Relaxed point defects in AlSiSnLiN4 (I-4)

Each is one defect in a periodic cell, named by the atoms that it adds and removes. Nearby atoms may have rearranged, and its site needn't be the most stable one. Unless it was free, the lattice is the bulk crystal's, which may come from another functional.

Al in place of one N atom (Al11Li10N39Si10Sn10, charge +1, atomic moments summing to 0.5 μB), loosely relaxed in r2SCAN:
80
Lattice="-4.6123 0 8.3948 -9.2245 4.6123 0 -6.9184 -6.9184 -4.1974" pbc="T T T"
Al -16.12 -2.308 -4.172
N -7.85 -5.687 -3.104
N -10.563 -3.531 -3.081
Si -11.487 -4.666 -2.114
Si -6.917 -4.62 -2.097
Li -9.192 -2.292 -2.105
Li -13.831 -2.348 -2.049
Si -11.519 0.031 -2.027
N -10.409 -5.623 -1.116
N -12.552 -3.746 -1.117
N -15.054 -0.952 -1.119
N -10.398 -0.937 -1.104
N -5.783 -0.932 -1.117
N -7.97 0.913 -1.066
N -7.977 -3.706 -1.041
N -12.645 0.938 -1.048
Al -9.238 -4.687 -0.057
Sn -11.426 -2.371 -0.065
Sn -6.868 -2.262 -0.064
Sn -16.068 -2.384 -0.042
Al -13.813 -0.079 -0.013
Al -9.203 -0.014 0.007
Al -4.577 -0.023 0.004
Sn -11.517 2.291 0.002
Sn -6.908 2.269 0.041
N -14.721 -3.563 0.977
N -12.797 -1.302 0.979
N -10.061 -3.444 1.116
N -8.267 -1.261 1.103
N -3.751 -1.322 1.078
N -10.147 1.201 1.087
N -5.508 1.182 1.096
N -8.274 3.379 1.118
N -5.643 -3.581 1.237
N -17.354 -1.193 1.193
Li -7.764 -3.902 1.504
Si -13.837 -2.365 1.888
Li -11.505 -4.627 2.108
Si -9.254 -2.262 2.149
Li -6.893 -0.059 2.103
Li -2.296 -0.062 2.064
Li -11.552 -0.012 2.099
Si -9.209 2.269 2.087
Si -4.609 -2.375 2.168
Si -18.396 -2.305 2.164
Al -15.477 -0.704 2.371
N -8.118 1.305 3.046
N -10.263 -5.981 3.139
N -12.837 -3.153 3.097
N -5.697 -1.423 3.136
N -10.334 -1.349 3.114
N -10.293 3.216 3.083
N -17.349 -3.27 3.159
N -8.171 -3.197 3.195
N -12.707 1.397 3.159
Al -6.856 2.191 4.119
Sn -13.823 -4.601 4.175
Al -11.571 -2.271 4.197
Sn -4.583 -0.062 4.214
Sn -9.211 0.005 4.217
Al -11.489 2.306 4.216
Sn -9.224 -4.608 4.278
Al -16.252 -2.338 4.346
Al -6.906 -2.305 4.285
Sn -13.868 0.028 4.278
N -10.636 -3.508 5.298
N -12.444 -1.071 5.338
N -7.85 -1.067 5.327
N -5.935 1.046 5.294
N -10.564 1.097 5.32
N -12.37 3.568 5.307
N -17.104 -1.073 5.42
N -15.209 1.177 5.461
Li -9.202 -2.303 6.29
Si -11.509 0.016 6.299
Si -6.891 -0.004 6.318
Li -9.186 2.288 6.309
Li -13.8 2.319 6.363
N -5.817 -0.918 7.339
N -7.977 0.924 7.319

Al in place of one N atom (Al11Li10N39Si10Sn10, charge +5, atomic moments summing to 0.6 μB), loosely relaxed in r2SCAN:
80
Lattice="-4.6123 0 8.3948 -9.2245 4.6123 0 -6.9184 -6.9184 -4.1974" pbc="T T T"
N -7.867 -5.677 -3.146
N -10.487 -3.47 -3.124
Al -9.205 -2.304 -2.345
Si -6.955 -4.568 -2.169
Si -11.482 -0.033 -2.168
Si -11.527 -4.647 -2.116
Li -13.937 -2.295 -2.129
N -12.645 -3.682 -1.187
N -8.126 -3.511 -1.203
N -10.314 -1.095 -1.216
N -5.831 -0.928 -1.179
N -10.445 -5.548 -1.133
N -15.133 -0.848 -1.119
N -12.518 0.854 -1.122
N -8.02 0.923 -1.145
Sn -16.181 -2.292 -0.089
Sn -11.627 -2.347 -0.052
Li -9.203 -2.307 -0.132
Al -13.837 0.02 -0.079
Al -4.605 0.013 -0.084
Sn -11.515 2.329 -0.059
Al -9.259 -4.689 -0.006
Sn -6.77 -2.252 0.021
Al -9.192 0.08 0.004
Sn -6.962 2.291 -0.037
N -14.798 -3.373 1.04
N -3.696 -1.217 1
N -10.17 1.231 1.045
N -5.496 1.272 1.002
N -10.165 -3.361 1.051
N -5.515 -3.431 1.096
N -17.478 -1.201 1.086
N -12.914 -1.191 1.053
N -8.293 -1.24 1.056
N -8.303 3.397 1.058
Si -13.698 -2.435 1.901
Li -11.486 -4.677 2.039
Li -7.053 -4.465 1.984
Li -2.322 -0.022 2.044
Si -18.45 -2.298 2.061
Si -9.233 -2.287 2.142
Si -4.577 -2.274 2.051
Li -11.49 0.043 2.05
Li -6.9 0.019 2.078
Si -9.237 2.309 2.057
N -17.366 -3.267 3.047
N -5.686 -1.38 3.045
N -12.705 1.402 3.022
N -8.158 1.367 3.049
N -10.294 -5.981 3.074
N -12.827 -3.176 3.129
N -8.16 -3.237 3.092
N -10.328 -1.34 3.066
N -10.32 3.242 3.053
Sn -13.83 0.057 4.017
Sn -13.84 -4.723 4.075
Al -11.491 -2.285 4.139
Al -6.915 -2.295 4.143
Al -6.936 2.262 4.121
Sn -9.249 -4.605 4.175
Sn -9.217 0.009 4.177
Sn -4.62 -0.019 4.168
Al -11.521 2.319 4.165
Al -16.378 -2.477 4.328
N -7.84 -1.095 5.239
N -15.187 1.039 5.202
N -10.65 1.044 5.229
N -5.981 1.108 5.246
N -10.618 -3.494 5.256
N -17.068 -1.092 5.252
N -12.568 -1.142 5.254
N -12.447 3.545 5.251
Li -9.182 -2.305 6.229
Si -6.908 -0.012 6.22
Li -13.81 2.328 6.234
Li -9.268 2.283 6.221
Si -11.552 0.01 6.258
N -5.826 -0.921 7.235
N -8.034 0.929 7.181
Al -4.61 -0.005 8.348

Al in place of one N atom (Al11Li10N39Si10Sn10, charge -1, atomic moments summing to 0.5 μB), loosely relaxed in r2SCAN:
80
Lattice="-4.6123 0 8.3948 -9.2245 4.6123 0 -6.9184 -6.9184 -4.1974" pbc="T T T"
Al -16.133 -2.294 -4.165
N -7.856 -5.678 -3.098
N -10.589 -3.57 -3.048
N -12.56 -1.115 -2.854
Si -11.517 -4.697 -2.11
Si -6.905 -4.614 -2.097
Li -9.198 -2.274 -2.142
Li -13.893 -2.34 -1.996
Si -11.524 0.027 -2.035
N -10.439 -5.618 -1.112
N -12.586 -3.759 -1.137
N -7.989 -3.686 -1.076
N -15.074 -0.933 -1.085
N -10.39 -0.933 -1.121
N -5.769 -0.904 -1.127
N -7.991 0.89 -1.088
N -12.617 0.953 -1.036
Al -9.25 -4.658 -0.057
Sn -11.457 -2.362 -0.115
Sn -6.883 -2.246 -0.078
Al -13.832 -0.037 0.014
Al -9.219 -0.01 0
Al -4.572 0.002 -0.009
Sn -6.962 2.248 0.037
Sn -11.518 2.318 0.013
Sn -16.074 -2.317 0.068
N -14.692 -3.554 0.993
N -12.792 -1.297 0.96
N -10.109 -3.415 1.075
N -5.556 -3.366 1.08
N -17.577 -1.261 1.072
N -8.281 -1.237 1.082
N -3.675 -1.211 1.096
N -10.141 1.224 1.09
N -5.543 1.17 1.084
N -8.296 3.387 1.125
Li -7.453 -4.098 1.656
Si -13.768 -2.375 1.935
Li -11.491 -4.625 2.099
Si -18.458 -2.333 2.149
Si -9.255 -2.274 2.101
Si -4.588 -2.304 2.113
Li -6.907 -0.061 2.095
Li -11.559 -0.007 2.077
Li -2.266 -0.02 2.107
Si -9.219 2.294 2.115
Al -15.416 -1.011 2.716
N -8.125 1.305 3.049
N -10.29 -5.984 3.142
N -12.726 -3.236 3.076
N -5.694 -1.398 3.116
N -10.34 -1.34 3.078
N -12.683 1.459 3.107
N -10.258 3.247 3.134
N -17.426 -3.306 3.173
N -8.202 -3.149 3.168
Al -6.868 2.192 4.124
Sn -13.827 -4.576 4.179
Sn -9.151 -4.643 4.24
Al -11.522 -2.3 4.192
Al -6.902 -2.313 4.242
Sn -4.577 -0.067 4.217
Sn -13.798 0.034 4.222
Sn -9.22 -0.01 4.202
Al -11.487 2.326 4.21
Al -16.317 -2.372 4.402
N -10.586 -3.535 5.289
N -12.396 -1.086 5.325
N -7.84 -1.067 5.312
N -5.936 1.046 5.285
N -10.563 1.105 5.302
N -12.449 3.491 5.341
N -15.222 1.154 5.415
Li -9.192 -2.317 6.296
Si -11.495 0.015 6.287
Si -6.892 0.005 6.308
Li -13.83 2.297 6.341
Li -9.189 2.312 6.315
N -5.818 -0.909 7.331
N -7.973 0.946 7.303

Al in place of one N atom (Al11Li10N39Si10Sn10, charge -3, atomic moments summing to 0.7 μB), loosely relaxed in r2SCAN:
80
Lattice="-4.6123 0 8.3948 -9.2245 4.6123 0 -6.9184 -6.9184 -4.1974" pbc="T T T"
N -7.667 -5.786 -3.073
N -10.506 -3.245 -2.914
Si -6.804 -4.682 -2.093
Si -11.432 -4.523 -2.083
Li -13.75 -2.31 -2.125
Si -11.512 0.063 -2.135
N -10.248 -0.875 -1.337
N -10.384 -5.553 -1.117
N -12.624 -3.755 -1.123
N -7.91 -3.794 -1.054
N -14.969 -0.991 -1.066
N -5.694 -0.803 -1.09
N -7.927 0.95 -1.131
N -12.611 0.781 -0.962
Li -9.404 -2.514 -0.687
Sn -6.852 -2.218 -0.203
Al -9.21 0.064 -0.1
Sn -11.524 2.301 -0.091
Al -9.161 -4.739 0.015
Sn -16.075 -2.38 -0.037
Al -4.475 0.093 -0.025
Sn -6.873 2.292 0.005
Sn -11.809 -2.219 0.122
Al -13.904 -0.048 0.16
N -5.561 -3.219 0.947
N -8.344 -1.248 0.93
N -14.765 -3.546 0.998
N -10.112 -3.429 0.96
N -3.608 -1.171 1.041
N -10.155 1.224 1.017
N -5.402 1.325 1.043
N -17.442 -1.302 1.089
N -8.267 3.364 1.06
N -13.597 -1.053 1.689
Li -7.061 -4.339 1.864
Li -11.548 -4.626 2.047
Si -9.285 -2.304 1.991
Si -4.604 -2.235 2.02
Li -6.898 -0.003 1.991
Li -2.239 -0.007 2.049
Si -9.225 2.28 2.037
Si -18.426 -2.359 2.063
Li -11.734 -0.061 2.141
Si -14.125 -2.544 2.328
N -10.268 -6.002 3.036
N -8.216 -3.155 3.025
N -10.379 -1.396 3.027
N -5.715 -1.296 3.002
N -8.142 1.303 2.992
N -12.799 1.444 3.023
N -17.373 -3.284 3.074
N -10.293 3.196 3.062
N -12.768 -3.348 3.178
Sn -14.463 0.041 3.555
Al -16.049 -2.305 4.024
Sn -9.154 -4.623 4.122
Al -6.914 -2.303 4.111
Sn -9.25 -0.032 4.12
Sn -4.586 -0.011 4.131
Al -6.907 2.217 4.103
Al -11.579 2.263 4.115
Al -11.504 -2.391 4.208
Sn -13.851 -4.745 4.338
N -17.018 -1.076 5.22
N -7.861 -1.073 5.202
N -10.63 1.052 5.188
N -5.952 1.054 5.216
N -12.442 3.514 5.236
N -10.498 -3.585 5.291
N -15.363 1.318 5.426
Al -14.033 -1.602 5.534
N -12.244 -1.346 5.554
Si -6.91 0.001 6.21
Li -13.825 2.262 6.202
Li -9.222 2.269 6.231
Li -9.145 -2.332 6.286
Si -11.465 -0.012 6.272
N -7.996 0.945 7.133
N -5.822 -0.887 7.259
Al -13.779 4.591 8.345

Si in place of one N atom (Al10Li10N39Si11Sn10, charge +1), loosely relaxed in r2SCAN:
80
Lattice="-4.6123 0 8.3948 -9.2245 4.6123 0 -6.9184 -6.9184 -4.1974" pbc="T T T"
Al -6.917 -6.906 -4.173
N -10.61 -3.486 -3.152
N -7.86 -5.675 -3.095
Si -11.534 -4.637 -2.168
Si -6.917 -4.613 -2.089
Li -13.857 -2.33 -2.059
Li -9.18 -2.293 -2.131
Si -11.523 0.036 -2.061
N -10.459 -5.585 -1.177
N -12.594 -3.723 -1.157
N -10.378 -0.918 -1.157
N -7.993 -3.693 -1.06
N -15.067 -0.935 -1.086
N -12.634 0.944 -1.062
N -7.974 0.91 -1.085
N -5.804 -1 -1.04
Sn -11.4 -2.377 -0.154
Al -9.273 -4.669 -0.087
Sn -16.116 -2.333 0.011
Sn -6.914 -2.333 0.04
Al -13.773 -0.099 -0.026
Al -9.205 -0.005 -0.005
Al -4.592 -0.039 0.019
Sn -11.513 2.295 0.001
Sn -6.931 2.297 0
N -12.716 -1.304 0.921
N -14.705 -3.471 1.019
N -17.6 -1.281 1.006
N -10.103 -3.428 1.079
N -3.749 -1.34 1.086
N -8.293 -1.24 1.109
N -10.139 1.212 1.082
N -5.543 1.2 1.052
N -8.288 3.391 1.104
N -14.772 0.912 1.353
Li -7.655 -4.283 1.773
Si -13.688 -2.348 1.882
Li -11.519 -4.616 2.09
Si -18.484 -2.307 2.102
Si -9.272 -2.277 2.12
Li -11.523 -0.01 2.086
Li -6.909 -0.034 2.086
Li -2.288 -0.043 2.09
Si -9.211 2.287 2.096
Si -4.565 -2.381 2.206
Si -15.071 -0.718 2.608
N -10.304 -5.972 3.124
N -17.392 -3.237 3.098
N -12.779 -3.185 3.102
N -5.7 -1.433 3.112
N -10.349 -1.342 3.099
N -8.124 1.327 3.064
N -10.274 3.221 3.116
N -8.218 -3.169 3.184
N -12.639 1.42 3.185
Al -6.88 2.237 4.132
Sn -13.837 -4.598 4.173
Al -11.537 -2.283 4.205
Sn -9.216 -0.003 4.203
Sn -4.602 -0.036 4.179
Sn -9.244 -4.601 4.25
Al -16.309 -2.276 4.256
Al -6.928 -2.303 4.251
Al -11.459 2.325 4.264
Sn -13.72 0.129 4.398
N -10.624 -3.513 5.309
N -7.855 -1.071 5.319
N -5.96 1.061 5.28
N -12.48 3.509 5.322
N -17.123 -1.058 5.394
N -12.403 -1.1 5.368
N -10.547 1.073 5.361
N -15.212 1.183 5.424
Li -9.217 -2.313 6.305
Si -6.904 0.001 6.308
Li -9.181 2.304 6.321
Si -11.475 -0.022 6.352
Li -13.835 2.346 6.37
N -5.834 -0.909 7.337
N -7.99 0.917 7.324

Si in place of one N atom (Al10Li10N39Si11Sn10, charge +3), loosely relaxed in r2SCAN:
80
Lattice="-4.6123 0 8.3948 -9.2245 4.6123 0 -6.9184 -6.9184 -4.1974" pbc="T T T"
N -7.844 -5.694 -3.137
N -10.464 -3.504 -3.013
Si -11.531 0.038 -2.228
Si -11.505 -4.676 -2.069
Si -6.934 -4.592 -2.134
Li -13.914 -2.3 -2.134
N -10.333 -1.046 -1.26
N -12.637 -3.714 -1.168
N -10.438 -5.595 -1.089
N -8.021 -3.64 -1.107
N -15.085 -0.9 -1.124
N -5.812 -0.917 -1.14
N -12.531 0.899 -1.125
N -7.99 0.943 -1.118
Li -9.181 -2.35 -0.356
Sn -11.629 -2.359 -0.056
Sn -16.153 -2.318 -0.07
Al -13.815 0.013 -0.082
Al -9.215 -4.709 -0.013
Sn -6.777 -2.297 -0.015
Al -4.583 0.008 -0.047
Al -9.178 0.079 -0.004
Sn -11.508 2.326 -0.043
Sn -6.908 2.323 -0.021
N -10.148 -3.365 0.994
N -8.31 -1.261 0.998
N -12.853 -1.179 1.004
N -3.673 -1.225 1.04
N -5.475 1.266 1.027
N -5.496 -3.42 1.08
N -14.754 -3.343 1.063
N -17.469 -1.233 1.093
N -10.164 1.214 1.056
N -8.3 3.385 1.063
Li -7.053 -4.471 1.918
Li -11.508 -4.642 2.036
Si -13.768 -2.264 1.984
Si -18.419 -2.312 2.085
Si -9.245 -2.292 2.084
Si -4.568 -2.3 2.079
Li -11.523 0.032 2.077
Li -6.881 0.021 2.066
Li -2.309 -0.035 2.068
Si -9.231 2.299 2.069
N -5.692 -1.363 3.037
N -10.296 -5.989 3.061
N -17.297 -3.21 3.11
N -12.813 -3.163 3.106
N -8.168 -3.231 3.053
N -10.331 -1.367 3.066
N -12.77 1.34 3.079
N -8.146 1.364 3.066
N -10.322 3.209 3.078
Sn -14.111 -0.148 3.81
Sn -13.797 -4.675 4.111
Al -6.926 -2.282 4.13
Sn -9.269 -4.592 4.158
Al -11.519 -2.296 4.172
Sn -4.61 -0.052 4.213
Sn -9.226 -0.002 4.171
Al -11.561 2.26 4.173
Al -6.934 2.279 4.164
Al -16.221 -2.315 4.325
N -7.847 -1.08 5.246
N -10.643 1.023 5.248
N -15.223 1.077 5.152
N -10.616 -3.504 5.269
N -12.56 -1.176 5.333
N -17.161 -1.067 5.29
N -5.977 1.096 5.264
N -12.423 3.512 5.293
Si -14.182 -1.88 5.679
Li -9.184 -2.298 6.239
Si -6.91 -0.005 6.244
Li -13.821 2.255 6.194
Li -9.237 2.304 6.247
Si -11.551 -0.009 6.284
N -5.824 -0.927 7.244
N -8.009 0.945 7.232
Al -4.603 -0.012 8.348

Si in place of one N atom (Al10Li10N39Si11Sn10, charge +5), loosely relaxed in r2SCAN:
80
Lattice="-4.6123 0 8.3948 -9.2245 4.6123 0 -6.9184 -6.9184 -4.1974" pbc="T T T"
N -7.825 -5.71 -3.078
N -10.543 -3.574 -3.02
Si -11.544 -4.702 -2.097
Si -6.9 -4.643 -2.074
Li -9.194 -2.302 -2.098
Li -13.864 -2.367 -2.048
Si -11.511 0.008 -2.03
N -10.465 -5.689 -1.15
N -5.761 -0.895 -1.206
N -12.578 -3.728 -1.084
N -15.026 -0.962 -1.093
N -10.402 -0.939 -1.084
N -7.995 0.905 -1.1
N -7.967 -3.714 -1.028
N -12.621 0.91 -1.045
Al -9.355 -4.666 -0.197
Sn -6.839 -2.18 -0.162
Sn -11.443 -2.347 -0.07
Sn -16.085 -2.355 -0.041
Al -13.814 -0.061 -0.004
Al -9.199 -0.008 0.026
Al -4.59 -0.014 -0.01
Sn -11.502 2.274 0.027
Sn -6.934 2.251 0.018
Al -9.203 4.583 0.026
Li -8.008 -3.715 1.024
N -3.787 -1.353 1.041
N -10.071 -3.454 1.081
N -14.749 -3.443 1.103
N -12.845 -1.259 1.093
N -8.236 -1.29 1.087
N -10.137 1.189 1.13
N -5.547 1.177 1.082
N -8.262 3.372 1.113
N -5.731 -3.577 1.247
N -17.19 -1.087 1.335
Si -13.583 -2.537 1.899
Li -11.461 -4.691 2.116
Si -9.225 -2.287 2.101
Li -2.31 -0.091 2.055
Li -11.487 -0.009 2.142
Li -6.892 -0.037 2.127
Si -9.193 2.281 2.104
Si -18.359 -2.284 2.203
Si -4.627 -2.338 2.165
Si -15.958 -0.059 2.367
N -10.256 -5.986 3.147
N -7.975 -3.423 3.052
N -8.117 1.346 3.104
N -12.744 1.363 3.132
N -10.287 3.245 3.088
N -17.309 -3.264 3.167
N -12.789 -3.208 3.197
N -10.223 -1.454 3.17
N -5.694 -1.412 3.151
Sn -13.834 -4.678 4.233
Al -11.502 -2.305 4.247
Sn -9.185 0.01 4.236
Al -6.88 2.218 4.18
Al -11.485 2.325 4.198
Sn -9.253 -4.644 4.308
Al -6.877 -2.292 4.281
Sn -4.609 -0.056 4.261
Sn -13.835 0.045 4.264
Al -16.323 -2.494 4.485
N -17.046 -1.076 5.348
N -12.473 -1.092 5.289
N -7.837 -1.102 5.317
N -10.583 1.1 5.273
N -5.954 1.066 5.333
N -12.299 3.641 5.282
N -10.586 -3.514 5.354
N -15.2 1.099 5.373
Li -9.153 -2.306 6.3
Si -11.526 0.045 6.254
Si -6.894 -0.027 6.331
Li -9.208 2.273 6.333
Li -13.792 2.315 6.352
N -5.814 -0.953 7.332
N -7.983 0.913 7.315

Si in place of one N atom (Al10Li10N39Si11Sn10, charge -1), loosely relaxed in r2SCAN:
80
Lattice="-4.6123 0 8.3948 -9.2245 4.6123 0 -6.9184 -6.9184 -4.1974" pbc="T T T"
Al -16.143 -2.295 -4.167
N -7.851 -5.685 -3.086
N -10.589 -3.59 -3.037
N -12.549 -1.098 -2.933
Li -9.206 -2.279 -2.153
Si -11.53 -4.7 -2.102
Si -6.911 -4.615 -2.081
Si -11.529 0.027 -2.061
Li -13.899 -2.32 -2.011
N -10.459 -5.612 -1.103
N -12.602 -3.741 -1.144
N -8.007 -3.678 -1.09
N -15.079 -0.926 -1.057
N -10.401 -0.928 -1.135
N -5.786 -0.896 -1.125
N -8.002 0.901 -1.096
N -12.609 0.944 -1.049
Sn -11.469 -2.35 -0.116
Sn -6.907 -2.249 -0.074
Al -9.258 -4.642 -0.047
Al -13.833 -0.016 0.028
Al -9.229 -0.003 -0.003
Al -4.581 0.007 -0.012
Sn -11.526 2.323 0.011
Sn -6.968 2.258 0.033
Sn -16.096 -2.29 0.108
N -8.414 -5.881 1.044
N -14.69 -3.518 1.01
N -5.524 -3.297 1.017
N -12.798 -1.29 0.982
N -10.135 -3.403 1.065
N -8.294 -1.228 1.079
N -3.654 -1.18 1.103
N -10.147 1.233 1.092
N -5.557 1.174 1.083
N -8.302 3.392 1.121
Li -7.232 -4.257 1.773
Si -13.706 -2.414 1.972
Li -11.486 -4.641 2.082
Si -18.478 -2.331 2.132
Si -9.249 -2.292 2.087
Si -4.596 -2.281 2.086
Li -6.916 -0.05 2.09
Li -11.547 -0.008 2.078
Li -2.266 -0.008 2.124
Si -9.226 2.307 2.122
Si -15.225 -1.151 2.855
N -10.305 -5.986 3.138
N -12.663 -3.294 3.077
N -8.192 -3.186 3.136
N -10.327 -1.355 3.083
N -5.703 -1.392 3.104
N -8.131 1.319 3.056
N -12.701 1.454 3.09
N -10.259 3.257 3.147
N -17.434 -3.293 3.16
Al -6.883 2.216 4.129
Sn -13.821 -4.588 4.188
Sn -9.194 -4.626 4.228
Al -11.511 -2.305 4.198
Al -6.916 -2.314 4.217
Sn -4.592 -0.063 4.216
Sn -9.225 -0.007 4.196
Sn -13.793 0.082 4.24
Al -11.498 2.332 4.202
Al -16.294 -2.407 4.395
N -10.588 -3.528 5.314
N -12.403 -1.074 5.307
N -7.846 -1.073 5.303
N -10.573 1.109 5.292
N -5.954 1.053 5.278
N -12.477 3.477 5.342
N -15.223 1.156 5.388
Li -9.202 -2.313 6.311
Si -11.499 0.019 6.286
Si -6.903 0.007 6.3
Li -13.846 2.306 6.345
Li -9.197 2.317 6.312
N -5.827 -0.907 7.322
N -7.981 0.951 7.297

Si in place of one N atom (Al10Li10N39Si11Sn10, charge -3), loosely relaxed in r2SCAN:
80
Lattice="-4.6123 0 8.3948 -9.2245 4.6123 0 -6.9184 -6.9184 -4.1974" pbc="T T T"
Al -16.144 -2.304 -4.169
N -7.808 -5.709 -3.105
N -12.559 -1.007 -2.92
N -10.819 -3.201 -2.379
Si -6.907 -4.645 -2.105
Li -9.153 -2.235 -2.106
Si -11.508 0.108 -2.058
Si -11.614 -4.66 -1.973
Li -13.915 -2.355 -1.978
N -10.478 -5.63 -1.076
N -7.971 -3.699 -1.087
N -15.069 -0.936 -1.051
N -5.794 -0.919 -1.082
N -10.377 -0.759 -1.108
N -7.968 0.915 -1.07
N -12.613 1.005 -1.05
N -12.815 -3.885 -1.015
Sn -11.441 -2.403 -0.368
Al -9.25 -4.64 -0.068
Sn -6.894 -2.29 -0.043
Al -13.798 -0.034 0
Al -9.206 0.033 0.033
Al -4.548 0.002 -0.008
Sn -11.505 2.317 0.053
Sn -6.935 2.277 0.056
Sn -16.059 -2.287 0.156
N -12.756 -1.337 0.86
N -10.126 -3.371 0.973
N -5.492 -3.338 1.041
N -14.722 -3.553 1.099
N -17.631 -1.266 1.05
N -8.272 -1.22 1.084
N -3.638 -1.187 1.128
N -10.141 1.233 1.146
N -5.492 1.219 1.069
N -8.303 3.37 1.132
Li -7.18 -4.359 1.814
Si -13.574 -2.464 1.923
Li -11.463 -4.668 2.011
Si -9.267 -2.308 2.037
Li -11.534 -0.075 2.035
Si -4.568 -2.298 2.091
Li -6.899 -0.032 2.102
Li -2.252 0.038 2.111
Si -18.445 -2.331 2.156
Si -9.214 2.301 2.164
Si -15.125 -1.274 2.909
N -12.505 -3.332 2.96
N -10.296 -5.998 3.132
N -8.194 -3.221 3.07
N -10.32 -1.375 3.07
N -5.686 -1.402 3.077
N -8.17 1.265 3.1
N -12.669 1.454 3.104
N -17.397 -3.25 3.228
N -10.234 3.265 3.185
Al -6.918 -2.341 4.146
Sn -9.215 -4.612 4.218
Sn -13.914 -4.519 4.163
Al -11.509 -2.342 4.164
Sn -9.245 -0.062 4.225
Sn -4.57 -0.098 4.23
Sn -13.771 0.079 4.244
Al -11.464 2.322 4.225
Al -6.975 2.114 4.256
Al -16.239 -2.39 4.554
N -10.578 -3.52 5.323
N -7.842 -1.161 5.252
N -12.372 -1.08 5.306
N -5.953 0.947 5.302
N -10.561 1.094 5.325
N -15.204 1.191 5.336
N -12.438 3.457 5.37
Li -9.202 -2.314 6.32
Si -6.902 -0.104 6.299
Si -11.487 0.004 6.315
Li -13.823 2.28 6.353
Li -9.154 2.299 6.409
N -7.99 0.795 7.223
N -5.791 -0.981 7.325

Si in place of one N atom (Al10Li10N39Si11Sn10, charge +2, atomic moments summing to 0.5 μB), loosely relaxed in r2SCAN:
80
Lattice="-4.6123 0 8.3948 -9.2245 4.6123 0 -6.9184 -6.9184 -4.1974" pbc="T T T"
Al -16.137 -2.301 -4.176
N -7.858 -5.685 -3.095
N -10.579 -3.524 -3.099
Si -11.527 -4.664 -2.129
Si -6.917 -4.616 -2.099
Li -13.856 -2.334 -2.071
Li -9.181 -2.301 -2.111
Si -11.514 0.042 -2.055
N -10.454 -5.61 -1.144
N -12.589 -3.718 -1.144
N -5.8 -0.989 -1.061
N -15.056 -0.942 -1.11
N -10.395 -0.925 -1.134
N -12.636 0.941 -1.077
N -7.973 0.91 -1.084
N -7.985 -3.708 -1.048
Al -9.271 -4.68 -0.076
Sn -11.412 -2.375 -0.111
Al -13.776 -0.092 -0.06
Sn -16.123 -2.341 -0.026
Sn -6.921 -2.306 0.003
Al -9.207 -0.004 0
Al -4.592 -0.037 0.016
Sn -11.513 2.298 -0.007
Sn -6.924 2.282 0.011
N -14.74 -3.492 1.001
N -17.546 -1.268 1.044
N -12.772 -1.299 0.957
N -10.097 -3.433 1.096
N -3.745 -1.335 1.08
N -8.288 -1.243 1.11
N -10.147 1.209 1.077
N -5.536 1.192 1.07
N -8.282 3.385 1.099
N -14.762 0.94 1.316
Li -7.691 -4.198 1.701
Si -13.736 -2.402 1.865
Li -11.516 -4.63 2.094
Si -18.455 -2.308 2.117
Si -9.265 -2.273 2.129
Li -2.3 -0.054 2.082
Li -11.522 -0.005 2.091
Li -6.904 -0.042 2.096
Si -9.214 2.281 2.087
Si -4.56 -2.363 2.201
Si -15.027 -0.585 2.481
N -10.291 -5.981 3.127
N -17.355 -3.233 3.116
N -12.83 -3.164 3.114
N -5.693 -1.433 3.122
N -10.348 -1.347 3.099
N -8.128 1.321 3.052
N -10.287 3.217 3.097
N -8.199 -3.175 3.187
N -12.653 1.41 3.182
Al -6.887 2.225 4.123
Sn -13.835 -4.622 4.181
Sn -9.251 -4.594 4.239
Al -11.553 -2.274 4.197
Sn -9.216 -0.001 4.201
Sn -4.602 -0.049 4.212
Al -6.926 -2.291 4.26
Al -11.458 2.319 4.257
Al -16.31 -2.383 4.36
Sn -13.746 0.158 4.427
N -10.635 -3.508 5.298
N -7.858 -1.066 5.32
N -17.072 -1.04 5.337
N -5.964 1.067 5.285
N -12.45 3.512 5.332
N -12.427 -1.095 5.362
N -10.551 1.073 5.35
N -15.21 1.202 5.448
Li -9.217 -2.307 6.292
Si -11.48 -0.014 6.339
Si -6.91 0.004 6.31
Li -9.187 2.287 6.312
Li -13.823 2.365 6.389
N -5.835 -0.905 7.334
N -7.998 0.92 7.321
